Relaxed structures: β-Al0.25In0.25Ga1.5O3/β-AlIn0.5Ga0.5O3 on β-In0.25Ga1.75O3(010)

Each layer is strained to the substrate's lattice, and an alloy is one ordered cell. In a superlattice, the layers' middles were held while the interfaces relaxed.

A superlattice of the two layers (Al18Ga27In11O84), relaxed in r2SCAN:
140
Lattice="5.861 0 0 -2.866 12.1013 0 0 0 21.455" pbc="T T T"
In 2.98 4.094 -0.001
O 2.93 6.267 0.031
In 0.003 8.045 0.045
Ga 1.309 1.765 1.498
O 1.502 3.832 1.536
O 4.395 4.001 1.52
Ga 0.047 4.979 1.55
Al 1.635 10.266 1.511
O -1.384 11.948 1.478
O 1.477 12.098 1.515
Ga 2.989 7.275 1.585
O 1.46 8.329 1.608
O -1.281 8.15 1.689
O 0.13 1.83 3.048
O 0.138 6.082 3.037
Ga -1.429 10.958 3.04
Ga 4.357 0.969 3.067
O 2.746 1.925 3.064
In 3.019 4.098 3.066
O 2.924 6.243 3.094
Ga 0.017 8.073 3.104
O 0.229 10.061 3.072
O 2.753 10.186 3.062
Ga 1.314 1.796 4.588
O 1.51 3.881 4.588
O 4.425 4.068 4.588
Ga 0.071 5.063 4.588
Ga 3.01 7.314 4.588
O -1.201 8.122 4.588
O 1.406 8.274 4.588
Al 1.587 10.187 4.588
O -1.39 11.961 4.588
O 1.456 12.034 4.588
Ga 4.348 0.96 6.117
O 0.119 1.828 6.117
O 2.749 1.942 6.117
In 3.026 4.138 6.117
O 0.155 6.098 6.117
O 2.96 6.292 6.117
Ga 0.009 8.052 6.117
O 0.221 10.037 6.117
O 2.752 10.132 6.117
Ga -1.442 10.937 6.117
O 1.5 3.868 7.645
Ga 3.011 7.301 7.646
O -1.2 8.107 7.625
O -1.383 11.967 7.645
Ga 1.303 1.786 7.666
O 4.427 4.053 7.65
Ga 0.067 5.062 7.653
O 1.417 8.285 7.655
Al 1.596 10.223 7.664
O 1.464 12.066 7.663
O 2.928 6.233 9.145
Ga 0.023 8.079 9.124
Ga 4.372 0.982 9.21
O 2.737 1.91 9.226
In 3.008 4.083 9.17
O 0.151 6.073 9.204
O 0.229 10.078 9.169
O 2.757 10.223 9.188
Ga -1.422 10.992 9.21
O 0.171 1.799 9.252
O -1.274 8.144 10.541
O 1.467 8.337 10.627
O 1.488 3.761 10.711
O 4.39 4.006 10.708
Ga 0.061 4.954 10.685
Ga 2.992 7.272 10.654
Al 1.637 10.285 10.736
O 4.346 0.023 10.78
Al 1.342 1.755 10.754
O -1.372 11.998 10.762
O 2.774 1.876 12.231
In 2.982 4.076 12.232
O 2.931 6.258 12.209
In 0.008 8.04 12.191
O 0.219 10.207 12.237
O 2.832 10.283 12.249
Al 4.387 1.009 12.259
O 0.163 1.755 12.259
O 0.152 5.904 12.264
Al -1.402 11.055 12.263
O 4.36 0.099 13.782
Al 1.321 1.733 13.783
O 1.482 3.706 13.774
O 4.356 3.94 13.777
Ga 0.036 4.868 13.781
Ga 2.963 7.24 13.773
O -1.353 8.168 13.759
O 1.509 8.388 13.768
Al 1.668 10.349 13.787
O -1.368 11.985 13.776
Al 4.389 1.013 15.312
O 0.169 1.744 15.312
O 2.766 1.855 15.312
In 2.967 4.031 15.312
O 0.117 5.897 15.312
O 2.878 6.204 15.312
In 0.028 8.07 15.312
O 0.229 10.246 15.312
O 2.826 10.357 15.312
Al -1.394 11.088 15.312
O 4.361 0.115 16.848
Al 1.321 1.726 16.848
O 1.471 3.703 16.848
O 4.356 3.937 16.848
Ga 0.031 4.873 16.848
Ga 2.964 7.228 16.848
O -1.361 8.165 16.848
O 1.524 8.398 16.848
Al 1.674 10.375 16.848
O -1.366 11.986 16.848
Al 4.391 1.02 18.367
O 0.17 1.752 18.371
O 2.765 1.858 18.386
In 2.968 4.051 18.379
O 0.116 5.898 18.376
O 2.886 6.22 18.394
In 0.021 8.058 18.39
O 0.23 10.229 18.366
O 2.837 10.324 18.367
Al -1.391 11.069 18.372
O 4.356 0.048 19.846
Al 1.348 1.735 19.877
O 1.487 3.73 19.902
O 4.354 3.952 19.912
Ga 0.035 4.87 19.91
Ga 2.965 7.251 19.928
O -1.361 8.192 19.938
O 1.503 8.383 19.924
Al 1.674 10.323 19.892
O -1.373 11.973 19.907
Ga 4.371 1.001 21.419
O 0.171 1.807 21.372
O 2.729 1.908 21.398
O 0.141 5.917 21.42
O 2.821 10.275 21.439
Al -1.408 11.035 21.416
O 0.22 10.205 21.453
